Relaxed crystal structures

K2FeI4 (P21/m), relaxed in r2SCAN+rVV10:
{"group": "P2_1/m", "cell": {"a": 7.72, "b": 8.063, "c": 9.446, "beta": 108.01}, "sites": [["K", "2e", 0.2228, 0.25, 0.0557], ["K", "2e", 0.2447, 0.25, 0.5615], ["Fe", "2e", 0.7671, 0.25, 0.194], ["I", "2e", 0.5881, 0.25, 0.3875], ["I", "2e", 0.5926, 0.25, 0.9092], ["I", "4f", 0.001, 0.4982, 0.7453]]}

KFeI4 (I41/a), relaxed in r2SCAN+rVV10:
{"group": "I4_1/a", "origin": 2, "cell": {"a": 7.474, "c": 17.684}, "sites": [["Fe", "4a", 0, 0.25, 0.125], ["K", "4b", 0, 0.25, 0.625], ["I", "16f", 0.1395, 0.0015, 0.2044]]}

LiFeI4 (I-4), relaxed in r2SCAN+rVV10:
{"group": "I-4", "cell": {"a": 6.193, "c": 11.68}, "sites": [["Fe", "2a", 0, 0, 0], ["Li", "2c", 0, 0.5, 0.25], ["I", "8g", 0.254, 0.2275, 0.1225]]}

CuFeI4 (I222), relaxed in r2SCAN+rVV10:
{"group": "I222", "cell": {"a": 11.836, "b": 6.011, "c": 5.858}, "sites": [["Fe", "2a", 0, 0, 0], ["Cu", "2c", 0, 0, 0.5], ["I", "8k", 0.1272, 0.2484, 0.2463]]}

K2MnI6 (P21/c), relaxed in r2SCAN+rVV10:
{"group": "P2_1/n", "cell": {"a": 7.64, "b": 7.754, "c": 11.292, "beta": 91.03}, "sites": [["Mn", "2a", 0, 0, 0], ["K", "4e", 0.9737, 0.4386, 0.2518], ["I", "4e", 0.0614, -0.0093, 0.2375], ["I", "4e", 0.1979, 0.2891, 0.9795], ["I", "4e", 0.2884, 0.8005, 0.9691]]}

K2AgFeI6 (P21/c), relaxed in r2SCAN+rVV10:
{"group": "P2_1/n", "cell": {"a": 7.752, "b": 8.159, "c": 11.123, "beta": 90.31}, "sites": [["Fe", "2a", 0, 0, 0], ["Ag", "2d", 0, 0, 0.5], ["K", "4e", 0.9681, 0.4136, 0.2491], ["I", "4e", 0.091, 0.0053, 0.2434], ["I", "4e", 0.1825, 0.2932, 0.9599], ["I", "4e", 0.297, 0.8155, 0.9561]]}

K2LiFeI6 (P21/c), relaxed in r2SCAN+rVV10:
{"group": "P2_1/n", "cell": {"a": 7.714, "b": 8.107, "c": 11.168, "beta": 90.44}, "sites": [["Fe", "2a", 0, 0, 0], ["Li", "2d", 0, 0, 0.5], ["K", "4e", 0.9679, 0.4152, 0.2494], ["I", "4e", 0.0909, 0.006, 0.2415], ["I", "4e", 0.183, 0.2946, 0.9599], ["I", "4e", 0.2994, 0.8137, 0.9559]]}

K2FeAuI6 (P21/c), relaxed in r2SCAN+rVV10:
{"group": "P2_1/n", "cell": {"a": 7.757, "b": 9.239, "c": 10.165, "beta": 92.77}, "sites": [["Fe", "2a", 0, 0, 0], ["Au", "2d", 0, 0, 0.5], ["K", "4e", 0.9461, 0.3989, 0.226], ["I", "4e", 0.1323, 0.0463, 0.2733], ["I", "4e", 0.1528, 0.2599, 0.9418], ["I", "4e", 0.2986, 0.8578, 0.9548]]}

Ag3FeI6 (R-3), relaxed in r2SCAN+rVV10:
{"group": "R-3", "cell": {"a": 7.32, "c": 19.813}, "sites": [["Fe", "3a", 0, 0, 0], ["Ag", "3b", 0, 0, 0.5], ["Ag", "6c", 0, 0, 0.3368], ["I", "18f", 0.3126, 0.005, 0.0825]]}

CuFeI4 (I-42m), relaxed in r2SCAN+rVV10:
{"group": "I-42m", "cell": {"a": 5.814, "c": 12.175}, "sites": [["Fe", "2a", 0, 0, 0], ["Cu", "2b", 0, 0, 0.5], ["I", "8i", 0.2478, 0.2478, 0.127]]}

AgFeI4 (I-42m), relaxed in r2SCAN+rVV10:
{"group": "I-42m", "cell": {"a": 6.073, "c": 12.026}, "sites": [["Fe", "2a", 0, 0, 0], ["Ag", "2b", 0, 0, 0.5], ["I", "8i", 0.2315, 0.2315, 0.1332]]}

K2CuFeI6 (P21/c), relaxed in r2SCAN+rVV10:
{"group": "P2_1/n", "cell": {"a": 7.535, "b": 7.802, "c": 11.464, "beta": 91.17}, "sites": [["Fe", "2a", 0, 0, 0], ["Cu", "2d", 0, 0, 0.5], ["K", "4e", 0.9651, 0.4269, 0.2532], ["I", "4e", 0.0736, -0.003, 0.2364], ["I", "4e", 0.2, 0.308, 0.9699], ["I", "4e", 0.3056, 0.7984, 0.9657]]}
